Relaxed structures from a DFT study of a Si vacancy near the interface of pseudomorphic Si0.75Ge0.25 on Si(001)

They can include metastable forms and reference structures, such as a clean host or a free molecule. Learned potentials proposed many of the starting structures, and made any amorphous part.

A periodic cell (Ge30Si209, charge -2), relaxed in r2SCAN:
239
Lattice="12.174 0 0 0 12.174 0 0 0 32.9198" pbc="T T T"
Si 7.882 0.584 0.663
Si 11.541 1.843 0.676
Si 3.018 3.025 0.692
Si 6.649 4.266 0.658
Ge 10.306 5.47 0.678
Si 1.803 6.679 0.687
Si 5.442 7.918 0.684
Ge 9.088 9.125 0.681
Ge 0.605 10.301 0.669
Si 4.243 11.555 0.696
Si 2.389 4.847 2.044
Si 6.084 6.096 2.03
Ge 12.171 0.017 2.074
Si 3.643 1.209 2.066
Ge 7.291 2.433 2.064
Si 10.945 3.631 2.082
Si 9.726 7.303 2.095
Si 1.211 8.475 2.092
Si 4.839 9.732 2.073
Si 8.451 10.968 2.068
Si 0.584 4.272 3.443
Ge 4.233 5.493 3.426
Si 7.892 6.701 3.42
Si 1.849 0.605 3.458
Si 5.455 1.793 3.451
Si 9.147 3.022 3.461
Si 11.56 7.889 3.46
Si 3.024 9.131 3.456
Si 6.655 10.346 3.451
Ge 10.289 11.561 3.482
Si 6.081 0 4.834
Ge 8.524 4.874 4.843
Si 12.169 6.076 4.847
Si 3.604 7.317 4.835
Si 7.286 8.51 4.782
Si 10.963 9.706 4.82
Si 2.459 10.972 4.82
Si 9.713 1.24 4.884
Ge 1.2 2.435 4.86
Ge 4.861 3.625 4.87
Si 7.883 0.639 6.221
Si 10.376 5.462 6.247
Si 1.816 6.681 6.222
Ge 5.474 7.882 6.204
Ge 9.128 9.076 6.199
Ge 0.613 10.365 6.22
Si 4.257 11.613 6.201
Si 11.53 1.824 6.267
Si 3.024 3.049 6.281
Si 6.702 4.252 6.26
Si 0.002 0.028 7.645
Si 3.658 1.227 7.622
Si 7.306 2.441 7.623
Si 10.96 3.651 7.641
Si 2.431 4.879 7.627
Si 6.083 6.054 7.629
Si 9.724 7.249 7.62
Si 1.211 8.5 7.586
Ge 4.885 9.787 7.604
Ge 8.541 10.976 7.615
Si 1.839 0.631 8.997
Si 5.482 1.857 8.989
Si 9.131 3.033 9.004
Si 0.619 4.267 9.009
Si 4.267 5.448 8.997
Si 7.909 6.652 8.984
Ge 11.559 7.916 9.008
Ge 3.011 9.146 9.008
Si 6.716 10.359 9.009
Si 10.38 11.577 9.03
Ge 6.13 0.032 10.391
Si 9.744 1.217 10.38
Si 1.266 2.456 10.372
Si 4.879 3.65 10.395
Si 8.499 4.849 10.367
Si 0.037 6.08 10.396
Ge 3.673 7.274 10.421
Ge 7.329 8.511 10.39
Si 10.966 9.766 10.421
Si 2.392 10.991 10.388
Si 7.967 0.636 11.806
Ge 11.605 1.802 11.762
Si 3.062 3.057 11.777
Si 6.703 4.263 11.771
Ge 10.335 5.514 11.752
Si 1.823 6.678 11.807
Si 5.516 7.882 11.812
Si 9.154 9.169 11.797
Si 0.623 10.347 11.784
Ge 4.238 11.583 11.782
Si 1.261 8.531 13.144
Si 3.638 1.247 13.174
Si 7.344 2.464 13.152
Ge 10.979 3.667 13.196
Si 2.468 4.872 13.168
Si 6.12 6.074 13.18
Si 9.721 7.347 13.161
Ge 4.907 9.721 13.208
Si 8.556 10.984 13.18
Si 0.033 12.142 13.184
Si 1.852 0.581 14.544
Si 0.671 4.266 14.547
Si 4.287 5.489 14.547
Ge 11.579 7.954 14.534
Ge 5.506 1.835 14.559
Si 9.119 3.085 14.565
Si 7.935 6.715 14.555
Si 3.045 9.114 14.575
Si 6.763 10.367 14.582
Si 10.382 11.572 14.552
Ge 1.256 2.427 15.945
Si 4.901 3.696 15.945
Si 8.553 4.906 15.94
Si 3.689 7.305 15.934
Si 7.353 8.535 15.942
Si 2.464 10.951 15.931
Ge 9.756 1.246 15.951
Ge 0.052 6.084 15.957
Si 10.98 9.782 15.953
Si 6.129 12.16 15.966
Si 3.103 3.067 17.323
Si 6.733 4.289 17.299
Si 10.368 5.488 17.338
Si 1.895 6.718 17.339
Si 5.517 7.929 17.297
Si 9.177 9.139 17.325
Si 0.641 10.367 17.31
Si 4.29 11.561 17.305
Si 7.934 0.599 17.356
Si 11.592 1.861 17.366
Si 0.03 0.013 18.683
Si 3.694 1.228 18.665
Si 7.338 2.462 18.672
Si 11.008 3.701 18.73
Si 2.477 4.882 18.691
Si 6.13 6.106 18.67
Si 9.806 7.326 18.706
Si 1.265 8.547 18.688
Si 4.905 9.743 18.68
Si 8.588 10.951 18.718
Si 1.858 0.629 20.02
Si 5.516 1.839 20.03
Si 9.162 3.065 20.048
Si 4.304 5.493 20.032
Si 7.96 6.714 20.035
Si 6.741 10.346 20.044
Si 0.667 4.345 20.108
Si 11.637 7.941 20.091
Si 3.084 9.149 20.059
Si 10.434 11.54 20.102
Si 6.115 0.009 21.387
Si 9.766 1.224 21.393
Si 1.244 2.453 21.385
Si 4.904 3.663 21.392
Si 8.58 4.902 21.412
Si 3.697 7.3 21.404
Si 7.375 8.529 21.412
Si 2.446 10.991 21.399
Si 0.146 6.2 21.532
Si 11.126 9.746 21.526
Si 7.934 0.604 22.745
Si 11.581 1.846 22.743
Si 3.067 3.042 22.745
Si 5.52 7.942 22.735
Si 4.289 11.549 22.729
Si 6.732 4.282 22.752
Si 10.419 5.537 22.774
Si 9.212 9.137 22.77
Si 1.979 6.903 22.974
Si 0.831 10.273 22.965
Si 12.162 0.002 24.076
Si 3.634 1.192 24.088
Si 7.307 2.432 24.096
Si 10.979 3.674 24.103
Si 2.478 4.883 24.083
Si 6.124 6.113 24.105
Si 4.579 9.636 24.076
Si 8.455 10.926 24.107
Si 9.914 7.37 24.167
Si 2.141 8.829 24.769
Si 5.461 1.806 25.439
Si 9.136 3.045 25.448
Si 7.987 6.724 25.441
Si 6.524 10.281 25.378
Si 10.317 11.542 25.443
Si 1.788 0.602 25.462
Si 0.632 4.293 25.455
Si 4.277 5.479 25.468
Si 11.86 8.02 25.465
Si 3.436 7.384 26.573
Si 2.292 10.758 26.57
Si 9.711 1.199 26.799
Si 1.199 2.445 26.8
Si 4.859 3.633 26.798
Si 8.505 4.869 26.803
Si 12.151 6.11 26.817
Si 7.23 8.514 26.774
Si 10.922 9.712 26.811
Si 6.019 12.117 26.769
Si 5.316 7.902 28.012
Si 4.12 11.462 28.016
Si 7.855 0.581 28.131
Si 1.825 6.671 28.142
Si 9.065 9.127 28.135
Si 0.574 10.36 28.138
Si 11.541 1.823 28.159
Si 3.025 3.031 28.159
Si 6.669 4.25 28.154
Si 10.326 5.468 28.157
Si 3.601 1.144 29.445
Si 5.996 6.107 29.441
Si 4.811 9.711 29.439
Si 7.266 2.409 29.504
Si 10.926 3.644 29.525
Si 2.415 4.859 29.518
Si 9.688 7.3 29.496
Si 1.189 8.514 29.483
Si 8.481 10.949 29.509
Si 12.151 12.167 29.515
Si 5.422 1.783 30.839
Si 7.836 6.696 30.823
Si 11.533 7.903 30.842
Si 3.018 9.113 30.85
Si 6.631 10.333 30.832
Si 1.802 0.599 30.87
Si 9.09 3.021 30.871
Si 0.59 4.252 30.875
Si 4.232 5.468 30.875
Si 10.316 11.566 30.863
Si 9.714 1.206 32.245
Si 1.199 2.426 32.238
Si 4.829 3.624 32.22
Si 8.447 4.865 32.192
Si 12.163 6.094 32.219
Si 3.622 7.298 32.24
Si 7.234 8.509 32.202
Si 10.926 9.727 32.195
Si 2.45 10.947 32.215
Si 6.051 12.152 32.223

A periodic cell (Ge30Si209, charge -1, net moment 1 μB), relaxed in r2SCAN:
239
Lattice="12.174 0 0 0 12.174 0 0 0 32.9198" pbc="T T T"
Si 7.907 0.627 0.66
Si 11.553 1.883 0.667
Si 3.023 3.057 0.689
Si 6.664 4.309 0.665
Ge 10.326 5.501 0.686
Si 1.818 6.706 0.692
Si 5.458 7.945 0.687
Ge 9.112 9.156 0.692
Ge 0.618 10.332 0.673
Si 4.256 11.586 0.7
Si 2.396 4.871 2.048
Si 6.096 6.127 2.04
Ge 0.003 0.051 2.068
Si 3.647 1.238 2.065
Ge 7.297 2.465 2.064
Si 10.954 3.657 2.085
Si 9.742 7.33 2.103
Si 1.222 8.501 2.094
Si 4.848 9.757 2.073
Si 8.466 11.002 2.066
Si 5.462 1.811 3.449
Si 0.592 4.29 3.448
Ge 4.242 5.51 3.429
Si 7.905 6.724 3.426
Si 6.667 10.369 3.447
Si 1.855 0.625 3.456
Si 9.153 3.044 3.463
Si 11.574 7.908 3.466
Si 3.034 9.149 3.457
Ge 10.301 11.583 3.482
Si 6.083 0.015 4.832
Ge 8.527 4.89 4.847
Si 3.608 7.33 4.836
Si 7.292 8.53 4.783
Si 10.968 9.723 4.821
Si 2.46 10.987 4.818
Si 9.714 1.256 4.885
Ge 1.203 2.448 4.862
Ge 4.865 3.638 4.87
Si 0 6.09 4.851
Si 7.885 0.645 6.221
Si 1.821 6.687 6.224
Ge 5.479 7.889 6.203
Ge 9.133 9.085 6.2
Ge 0.617 10.371 6.221
Si 4.259 11.619 6.199
Si 11.531 1.831 6.267
Si 3.028 3.054 6.28
Si 6.705 4.257 6.261
Si 10.38 5.47 6.25
Si 12.172 0.03 7.644
Si 3.656 1.228 7.621
Si 7.303 2.442 7.623
Si 10.959 3.653 7.642
Si 2.431 4.88 7.627
Si 6.081 6.056 7.628
Si 9.722 7.252 7.621
Si 1.209 8.501 7.586
Ge 4.881 9.788 7.603
Ge 8.536 10.978 7.617
Si 1.836 0.625 8.995
Si 5.479 1.85 8.987
Si 9.128 3.027 9.003
Si 0.618 4.26 9.008
Si 4.266 5.44 8.997
Si 7.907 6.645 8.983
Ge 11.558 7.909 9.01
Ge 3.009 9.137 9.008
Si 6.711 10.35 9.009
Si 10.377 11.571 9.028
Ge 6.12 0.021 10.388
Si 9.736 1.207 10.378
Si 1.26 2.445 10.372
Si 4.873 3.638 10.395
Si 8.492 4.838 10.367
Si 0.031 6.067 10.396
Ge 3.663 7.261 10.421
Ge 7.316 8.496 10.391
Si 10.956 9.756 10.419
Si 2.382 10.98 10.384
Si 7.958 0.617 11.801
Ge 11.598 1.784 11.758
Si 3.056 3.037 11.778
Si 6.697 4.243 11.771
Ge 10.33 5.493 11.751
Si 1.816 6.655 11.81
Si 5.503 7.857 11.815
Si 9.144 9.148 11.792
Si 0.614 10.329 11.781
Ge 4.228 11.564 11.778
Si 1.246 8.509 13.141
Si 3.627 1.222 13.174
Si 7.335 2.439 13.15
Ge 10.968 3.641 13.197
Si 2.455 4.843 13.174
Si 6.099 6.041 13.185
Si 9.709 7.322 13.155
Ge 4.886 9.698 13.202
Si 8.538 10.959 13.171
Si 0.019 12.12 13.178
Si 1.838 0.551 14.539
Si 7.921 6.683 14.544
Ge 11.565 7.925 14.53
Si 10.366 11.536 14.538
Ge 5.498 1.804 14.558
Si 9.112 3.046 14.566
Si 0.658 4.229 14.553
Si 4.27 5.441 14.563
Si 3.027 9.082 14.573
Si 6.741 10.342 14.571
Ge 9.742 1.194 15.946
Si 8.527 4.868 15.927
Si 3.665 7.268 15.931
Si 7.329 8.505 15.919
Si 10.963 9.752 15.946
Si 2.441 10.919 15.925
Ge 1.238 2.383 15.955
Si 4.874 3.636 15.968
Ge 0.031 6.05 15.951
Si 6.115 12.129 15.965
Si 6.716 4.245 17.299
Si 10.341 5.441 17.32
Si 1.872 6.673 17.337
Si 5.501 7.896 17.277
Si 9.146 9.11 17.3
Si 0.622 10.328 17.309
Si 4.266 11.535 17.292
Si 7.924 0.553 17.359
Si 11.579 1.78 17.369
Si 3.076 2.987 17.361
Si 4.889 9.718 18.64
Si 3.638 1.13 18.731
Si 7.317 2.413 18.67
Si 10.962 3.625 18.687
Si 2.449 4.83 18.688
Si 6.102 6.073 18.653
Si 9.754 7.29 18.662
Si 1.243 8.506 18.68
Si 8.584 10.904 18.727
Si 0.027 12.119 18.728
Si 5.486 1.806 20.025
Si 9.146 2.999 20.045
Si 0.622 4.211 20.048
Si 4.281 5.46 20.022
Si 7.926 6.68 20.018
Si 11.58 7.888 20.036
Si 3.082 9.133 20.023
Si 6.706 10.329 20.016
Si 10.438 11.451 20.143
Si 1.832 0.45 20.159
Si 9.776 1.162 21.402
Si 1.224 2.367 21.402
Si 4.873 3.641 21.379
Si 8.537 4.85 21.38
Si 0.029 6.071 21.38
Si 3.653 7.295 21.355
Si 7.304 8.509 21.371
Si 6.103 12.164 21.374
Si 11.113 9.622 21.578
Si 2.364 10.734 21.597
Si 7.923 0.591 22.739
Si 3.016 3.118 22.734
Si 6.696 4.266 22.733
Si 10.37 5.452 22.735
Si 1.76 6.969 22.713
Si 5.466 7.935 22.723
Si 9.132 9.099 22.732
Si 4.259 11.585 22.711
Si 11.615 1.673 22.782
Si 0.923 9.424 23.417
Si 2.379 5.032 24.029
Si 3.625 1.255 24.073
Si 7.302 2.434 24.083
Si 10.979 3.589 24.076
Si 6.073 6.108 24.078
Si 9.74 7.294 24.101
Si 4.865 9.78 24.082
Si 8.53 10.942 24.096
Si 0.06 11.912 24.1
Si 11.635 8.142 25.219
Si 2.881 9.257 25.231
Si 1.794 0.638 25.43
Si 5.455 1.855 25.43
Si 9.126 3.061 25.436
Si 0.597 4.338 25.409
Si 4.217 5.537 25.41
Si 7.897 6.71 25.439
Si 6.689 10.366 25.446
Si 10.344 11.587 25.46
Si 12.167 6.253 26.655
Si 3.553 7.423 26.665
Si 6.068 0.028 26.792
Si 9.724 1.248 26.8
Si 1.201 2.498 26.767
Si 4.842 3.7 26.77
Si 8.509 4.893 26.79
Si 7.286 8.541 26.797
Si 10.919 9.749 26.79
Si 2.421 10.993 26.769
Si 11.559 1.876 28.141
Si 3.028 3.081 28.138
Si 6.67 4.293 28.139
Si 10.364 5.564 28.079
Si 1.797 6.759 28.089
Si 5.404 7.962 28.082
Si 0.588 10.383 28.126
Si 4.241 11.591 28.148
Si 7.892 0.64 28.154
Si 9.107 9.156 28.163
Si 12.167 0.037 29.494
Si 3.634 1.254 29.503
Si 7.276 2.469 29.509
Si 10.952 3.726 29.473
Si 2.412 4.929 29.469
Si 6.032 6.134 29.467
Si 9.717 7.328 29.502
Si 1.203 8.562 29.491
Si 4.853 9.763 29.497
Si 8.501 10.989 29.515
Si 9.119 3.09 30.843
Si 7.869 6.727 30.839
Si 1.813 0.639 30.869
Si 5.456 1.855 30.879
Si 0.604 4.307 30.85
Si 4.23 5.515 30.858
Si 11.551 7.939 30.851
Si 3.033 9.152 30.863
Si 6.673 10.374 30.869
Si 10.341 11.607 30.858
Si 6.069 0.023 32.239
Si 9.732 1.261 32.222
Si 1.206 2.474 32.222
Si 4.835 3.687 32.233
Si 8.47 4.899 32.204
Si 0.007 6.128 32.221
Si 3.634 7.331 32.243
Si 7.262 8.539 32.22
Si 10.942 9.766 32.197
Si 2.46 10.988 32.219

A periodic cell (Ge30Si209, charge -1, net moment 1 μB), relaxed in r2SCAN:
239
Lattice="12.174 0 0 0 12.174 0 0 0 32.9198" pbc="T T T"
Si 7.91 0.576 0.661
Si 11.56 1.833 0.672
Si 3.032 3.009 0.689
Si 6.669 4.258 0.658
Ge 10.334 5.456 0.691
Si 1.822 6.664 0.691
Si 5.463 7.904 0.684
Ge 9.114 9.116 0.689
Ge 0.623 10.29 0.674
Si 4.264 11.542 0.694
Si 2.405 4.831 2.045
Si 6.101 6.084 2.033
Ge 0.012 0.009 2.074
Si 3.658 1.196 2.065
Ge 7.308 2.424 2.062
Si 10.966 3.616 2.087
Si 9.746 7.292 2.1
Si 1.228 8.463 2.095
Si 4.855 9.719 2.071
Si 8.47 10.96 2.069
Si 5.47 1.783 3.449
Si 0.6 4.261 3.448
Ge 4.247 5.482 3.426
Si 7.907 6.693 3.421
Si 6.669 10.338 3.449
Si 1.863 0.596 3.458
Si 9.16 3.015 3.462
Si 11.576 7.881 3.464
Si 3.038 9.121 3.456
Ge 10.304 11.554 3.484
Ge 8.534 4.866 4.844
Si 0.006 6.066 4.849
Si 3.615 7.307 4.835
Si 7.296 8.503 4.782
Si 10.974 9.699 4.822
Si 2.468 10.962 4.82
Si 6.091 12.165 4.833
Si 9.722 1.232 4.885
Ge 1.212 2.424 4.862
Ge 4.873 3.615 4.869
Si 7.89 0.633 6.221
Si 10.383 5.458 6.248
Si 1.824 6.676 6.222
Ge 5.482 7.877 6.203
Ge 9.135 9.072 6.2
Ge 0.621 10.36 6.221
Si 4.265 11.607 6.2
Si 11.537 1.818 6.267
Si 3.034 3.042 6.281
Si 6.71 4.247 6.261
Si 0.004 0.023 7.645
Si 3.663 1.22 7.622
Si 7.309 2.435 7.623
Si 10.963 3.646 7.639
Si 2.436 4.873 7.625
Si 6.088 6.05 7.629
Si 9.728 7.245 7.621
Si 1.215 8.494 7.586
Ge 4.889 9.781 7.604
Ge 8.543 10.971 7.617
Si 1.84 0.628 8.995
Si 5.484 1.853 8.988
Si 9.131 3.031 9.004
Si 0.619 4.266 9.005
Si 4.269 5.444 8.995
Si 7.912 6.652 8.985
Ge 11.561 7.916 9.008
Ge 3.013 9.143 9.007
Si 6.717 10.355 9.011
Si 10.38 11.575 9.031
Ge 6.127 0.029 10.391
Si 9.74 1.216 10.381
Si 1.261 2.454 10.366
Si 4.877 3.647 10.393
Si 8.496 4.847 10.367
Si 0.035 6.078 10.393
Ge 3.672 7.27 10.418
Ge 7.329 8.51 10.394
Si 10.963 9.765 10.422
Si 2.389 10.988 10.386
Ge 10.331 5.516 11.749
Si 7.96 0.637 11.808
Ge 11.6 1.804 11.759
Si 3.053 3.06 11.769
Si 6.698 4.261 11.771
Si 1.819 6.679 11.803
Si 5.511 7.878 11.811
Si 9.152 9.174 11.803
Si 0.618 10.35 11.784
Ge 4.231 11.583 11.781
Si 1.253 8.531 13.14
Si 3.619 1.25 13.165
Si 7.332 2.463 13.155
Ge 10.972 3.669 13.192
Si 2.46 4.872 13.163
Si 6.111 6.068 13.181
Si 9.714 7.346 13.161
Ge 4.896 9.717 13.203
Si 8.551 10.991 13.187
Si 0.024 12.146 13.183
Si 1.838 0.59 14.544
Si 0.661 4.273 14.542
Si 4.273 5.488 14.547
Ge 11.571 7.957 14.533
Ge 5.477 1.844 14.551
Si 9.113 3.088 14.56
Si 7.926 6.711 14.553
Si 3.032 9.114 14.572
Si 6.749 10.367 14.575
Si 10.378 11.588 14.561
Ge 1.248 2.441 15.947
Si 8.543 4.9 15.939
Si 3.669 7.304 15.932
Si 7.334 8.531 15.933
Si 10.967 9.786 15.949
Si 2.444 10.953 15.921
Si 6.09 12.164 15.942
Ge 9.758 1.269 15.966
Si 4.877 3.698 15.952
Ge 0.043 6.087 15.955
Si 7.892 0.617 17.31
Si 3.078 3.082 17.344
Si 6.717 4.287 17.293
Si 10.36 5.485 17.336
Si 1.878 6.719 17.346
Si 5.498 7.925 17.289
Si 9.158 9.137 17.308
Si 0.626 10.373 17.306
Si 4.261 11.552 17.3
Si 11.6 1.91 17.395
Si 8.509 10.964 18.65
Si 0.014 0.028 18.671
Si 3.675 1.223 18.658
Si 7.328 2.46 18.658
Si 2.466 4.904 18.728
Si 6.109 6.102 18.66
Si 9.783 7.318 18.688
Si 1.238 8.55 18.687
Si 4.85 9.72 18.678
Si 11.038 3.764 18.794
Si 1.841 0.637 20.025
Si 5.505 1.829 20.017
Si 9.155 3.078 20.031
Si 7.937 6.71 20.012
Si 6.69 10.337 20.011
Si 10.327 11.608 19.993
Si 4.303 5.512 20.056
Si 11.603 7.939 20.078
Si 3.057 9.06 20.087
Si 0.696 4.471 20.238
Si 10.915 9.792 21.339
Si 9.74 1.239 21.375
Si 1.252 2.479 21.396
Si 4.897 3.648 21.373
Si 8.563 4.901 21.383
Si 7.29 8.512 21.369
Si 2.425 10.945 21.363
Si 6.087 12.164 21.368
Si 3.534 7.189 21.51
Si 0.193 6.415 21.749
Si 7.913 0.599 22.723
Si 11.581 1.829 22.722
Si 6.727 4.26 22.731
Si 5.451 7.861 22.691
Si 9.117 9.122 22.72
Si 0.578 10.313 22.695
Si 4.255 11.539 22.718
Si 3.079 3.058 22.762
Si 10.396 5.525 22.754
Si 1.034 8.225 23.723
Si 2.441 5.009 23.898
Si 4.83 9.675 24.044
Si 3.659 1.193 24.073
Si 7.312 2.422 24.083
Si 10.977 3.661 24.085
Si 6.067 6.065 24.086
Si 9.671 7.292 24.109
Si 8.493 10.936 24.078
Si 12.162 12.149 24.067
Si 2.911 8.94 25.215
Si 1.82 0.573 25.416
Si 5.48 1.795 25.433
Si 9.143 3.028 25.432
Si 0.687 4.278 25.352
Si 4.218 5.418 25.384
Si 11.546 7.875 25.381
Si 6.652 10.306 25.421
Si 10.331 11.543 25.428
Si 7.868 6.668 25.456
Si 3.616 7.256 26.722
Si 2.387 10.826 26.664
Si 9.732 1.196 26.793
Si 1.219 2.431 26.751
Si 4.859 3.625 26.774
Si 8.511 4.841 26.798
Si 12.17 6.053 26.75
Si 7.276 8.499 26.797
Si 10.953 9.704 26.762
Si 6.07 12.133 26.783
Si 7.897 0.575 28.144
Si 11.573 1.812 28.132
Si 3.036 3.011 28.132
Si 6.678 4.226 28.146
Si 10.351 5.448 28.134
Si 1.813 6.667 28.12
Si 5.431 7.882 28.116
Si 9.123 9.1 28.133
Si 0.603 10.309 28.117
Si 4.209 11.483 28.078
Si 3.627 1.158 29.465
Si 7.287 2.4 29.508
Si 10.952 3.626 29.508
Si 2.426 4.844 29.491
Si 6.056 6.06 29.488
Si 9.729 7.272 29.493
Si 1.212 8.491 29.492
Si 4.848 9.702 29.485
Si 8.519 10.928 29.502
Si 0.006 12.146 29.481
Si 7.888 6.673 30.845
Si 6.678 10.32 30.85
Si 1.819 0.578 30.861
Si 5.451 1.779 30.853
Si 9.118 3.012 30.864
Si 0.61 4.24 30.865
Si 4.242 5.452 30.868
Si 11.557 7.884 30.851
Si 3.038 9.098 30.863
Si 10.353 11.547 30.851
Si 9.742 1.193 32.233
Si 1.216 2.411 32.227
Si 4.843 3.616 32.224
Si 8.485 4.844 32.208
Si 0.013 6.074 32.222
Si 3.641 7.278 32.242
Si 7.267 8.491 32.213
Si 10.95 9.713 32.197
Si 2.465 10.935 32.218
Si 6.079 12.142 32.229

A periodic cell (Ge30Si209, charge -1, net moment 1 μB), relaxed in r2SCAN:
239
Lattice="12.174 0 0 0 12.174 0 0 0 32.9198" pbc="T T T"
Si 7.895 0.599 0.667
Si 11.547 1.864 0.667
Si 3.019 3.041 0.687
Si 6.656 4.294 0.664
Ge 10.311 5.489 0.68
Si 1.809 6.694 0.69
Si 5.45 7.934 0.689
Ge 9.1 9.139 0.69
Ge 0.611 10.315 0.672
Si 4.253 11.569 0.696
Si 2.391 4.858 2.044
Si 6.088 6.114 2.04
Ge 0.001 0.036 2.069
Si 3.647 1.223 2.062
Ge 7.293 2.449 2.061
Si 10.946 3.645 2.079
Si 9.733 7.316 2.102
Si 1.216 8.488 2.095
Si 4.844 9.745 2.076
Si 8.458 10.981 2.072
Si 5.458 1.802 3.449
Si 0.585 4.281 3.442
Ge 4.235 5.5 3.428
Si 7.898 6.712 3.426
Si 1.853 0.615 3.454
Si 9.149 3.032 3.461
Si 11.567 7.898 3.464
Si 3.028 9.139 3.458
Si 6.66 10.356 3.453
Ge 10.297 11.572 3.482
Si 6.081 0.008 4.833
Ge 8.525 4.88 4.846
Si 12.17 6.081 4.849
Si 3.604 7.322 4.837
Si 7.287 8.518 4.786
Si 10.966 9.714 4.822
Si 2.459 10.979 4.819
Si 9.713 1.248 4.884
Ge 1.2 2.441 4.858
Ge 4.862 3.63 4.869
Si 7.884 0.641 6.22
Si 10.377 5.464 6.249
Si 1.817 6.682 6.223
Ge 5.475 7.883 6.205
Ge 9.13 9.08 6.201
Ge 0.615 10.367 6.221
Si 4.257 11.616 6.2
Si 11.53 1.826 6.266
Si 3.024 3.05 6.279
Si 6.702 4.252 6.26
Si -0.001 0.029 7.644
Si 3.655 1.226 7.622
Si 7.304 2.439 7.623
Si 10.959 3.65 7.641
Si 2.429 4.877 7.627
Si 6.08 6.052 7.628
Si 9.722 7.248 7.62
Si 1.209 8.499 7.586
Ge 4.882 9.786 7.603
Ge 8.538 10.976 7.616
Si 1.836 0.626 8.997
Si 5.479 1.851 8.988
Si 9.128 3.027 9.004
Si 0.618 4.261 9.01
Si 4.264 5.441 8.997
Si 7.907 6.645 8.982
Ge 11.558 7.91 9.009
Ge 3.009 9.14 9.007
Si 6.713 10.353 9.008
Si 10.378 11.573 9.029
Ge 6.125 0.025 10.389
Si 9.74 1.21 10.38
Si 1.262 2.448 10.375
Si 4.874 3.641 10.396
Si 8.493 4.84 10.367
Si 0.032 6.071 10.396
Ge 3.666 7.265 10.42
Ge 7.321 8.5 10.387
Si 10.96 9.759 10.419
Si 2.387 10.983 10.385
Si 7.962 0.623 11.804
Ge 11.6 1.791 11.762
Si 3.059 3.044 11.78
Si 6.698 4.25 11.772
Ge 10.33 5.5 11.752
Si 1.818 6.664 11.807
Si 5.508 7.867 11.809
Si 9.147 9.154 11.79
Si 0.618 10.335 11.781
Ge 4.233 11.571 11.779
Si 1.252 8.517 13.14
Si 3.635 1.23 13.176
Si 7.338 2.448 13.153
Ge 10.969 3.652 13.199
Si 2.459 4.855 13.171
Si 6.108 6.057 13.179
Si 9.712 7.332 13.157
Ge 4.896 9.705 13.203
Si 8.544 10.964 13.171
Si 0.027 12.127 13.18
Si 1.846 0.562 14.542
Si 7.923 6.698 14.549
Ge 11.57 7.936 14.529
Si 10.372 11.545 14.538
Ge 5.505 1.811 14.565
Si 9.11 3.066 14.569
Si 0.661 4.245 14.551
Si 4.277 5.465 14.551
Si 3.035 9.094 14.571
Si 6.752 10.347 14.575
Ge 9.743 1.207 15.937
Ge 1.246 2.402 15.949
Si 4.889 3.667 15.95
Si 8.534 4.891 15.937
Si 3.675 7.285 15.932
Si 7.338 8.517 15.936
Si 10.97 9.761 15.947
Si 2.453 10.929 15.927
Ge 0.038 6.066 15.954
Si 6.126 12.13 15.971
Si 3.092 3.037 17.333
Si 6.715 4.273 17.303
Si 10.351 5.466 17.331
Si 1.881 6.695 17.337
Si 5.503 7.909 17.291
Si 9.164 9.117 17.314
Si 0.632 10.338 17.307
Si 4.276 11.535 17.302
Si 7.936 0.562 17.362
Si 11.576 1.805 17.352
Si 3.679 1.189 18.675
Si 7.327 2.433 18.654
Si 10.971 3.643 18.684
Si 2.46 4.859 18.69
Si 6.094 6.091 18.676
Si 9.779 7.308 18.697
Si 1.248 8.521 18.689
Si 4.89 9.719 18.676
Si 8.604 10.913 18.737
Si 0.027 12.143 18.698
Si 1.849 0.579 20.049
Si 5.506 1.834 20.013
Si 9.147 3.018 20.031
Si 0.624 4.256 20.04
Si 7.932 6.692 20.026
Si 6.728 10.331 20.031
Si 4.261 5.503 20.059
Si 11.616 7.898 20.08
Si 3.07 9.121 20.06
Si 10.462 11.478 20.147
Si 6.144 0.018 21.358
Si 9.78 1.19 21.391
Si 1.235 2.419 21.378
Si 4.876 3.654 21.378
Si 8.531 4.854 21.38
Si 0.048 6.069 21.428
Si 7.337 8.514 21.399
Si 2.474 10.941 21.439
Si 3.585 7.296 21.459
Si 11.168 9.659 21.599
Si 7.946 0.604 22.741
Si 11.596 1.799 22.744
Si 3.046 3.05 22.731
Si 6.696 4.265 22.736
Si 10.352 5.463 22.733
Si 5.471 7.925 22.73
Si 4.325 11.607 22.705
Si 9.182 9.1 22.766
Si 1.729 6.812 22.896
Si 0.936 10.201 23.098
Si 3.652 1.228 24.085
Si 7.307 2.434 24.087
Si 10.961 3.632 24.093
Si 2.397 4.884 24.053
Si 6.065 6.094 24.087
Si 9.76 7.273 24.126
Si 4.827 9.766 24.058
Si 8.527 10.941 24.093
Si 0.042 12.149 24.118
Si 2.727 9.301 25.07
Si 11.703 7.896 25.286
Si 5.466 1.854 25.44
Si 9.127 3.037 25.449
Si 0.597 4.28 25.449
Si 4.204 5.514 25.412
Si 7.896 6.689 25.44
Si 6.663 10.355 25.431
Si 1.817 0.679 25.472
Si 10.358 11.548 25.453
Si 3.461 7.436 26.575
Si 10.977 9.664 26.722
Si 2.394 10.969 26.733
Si 6.066 0.014 26.791
Si 9.731 1.207 26.803
Si 1.198 2.482 26.822
Si 4.836 3.692 26.786
Si 8.495 4.865 26.802
Si 12.122 6.121 26.761
Si 7.269 8.525 26.78
Si 5.348 7.956 28.023
Si 10.323 5.481 28.145
Si 1.786 6.731 28.092
Si 9.124 9.132 28.115
Si 0.58 10.352 28.114
Si 4.223 11.565 28.119
Si 7.891 0.615 28.154
Si 11.548 1.838 28.166
Si 3.03 3.074 28.163
Si 6.659 4.272 28.151
Si 6 6.133 29.44
Si 3.624 1.223 29.497
Si 7.271 2.442 29.513
Si 10.929 3.665 29.521
Si 2.415 4.919 29.486
Si 9.704 7.311 29.493
Si 1.195 8.538 29.487
Si 4.836 9.741 29.474
Si 8.507 10.953 29.497
Si 12.157 12.17 29.498
Si 7.844 6.722 30.82
Si 11.539 7.919 30.845
Si 6.666 10.348 30.845
Si 1.804 0.614 30.866
Si 5.447 1.826 30.875
Si 9.097 3.05 30.874
Si 0.598 4.287 30.858
Si 4.229 5.503 30.866
Si 3.025 9.134 30.857
Si 10.329 11.578 30.861
Si 9.72 1.224 32.238
Si 1.202 2.452 32.222
Si 4.832 3.665 32.23
Si 8.452 4.89 32.194
Si 12.17 6.112 32.221
Si 3.628 7.32 32.245
Si 7.249 8.524 32.214
Si 10.934 9.742 32.2
Si 2.455 10.967 32.218
Si 6.066 12.169 32.229
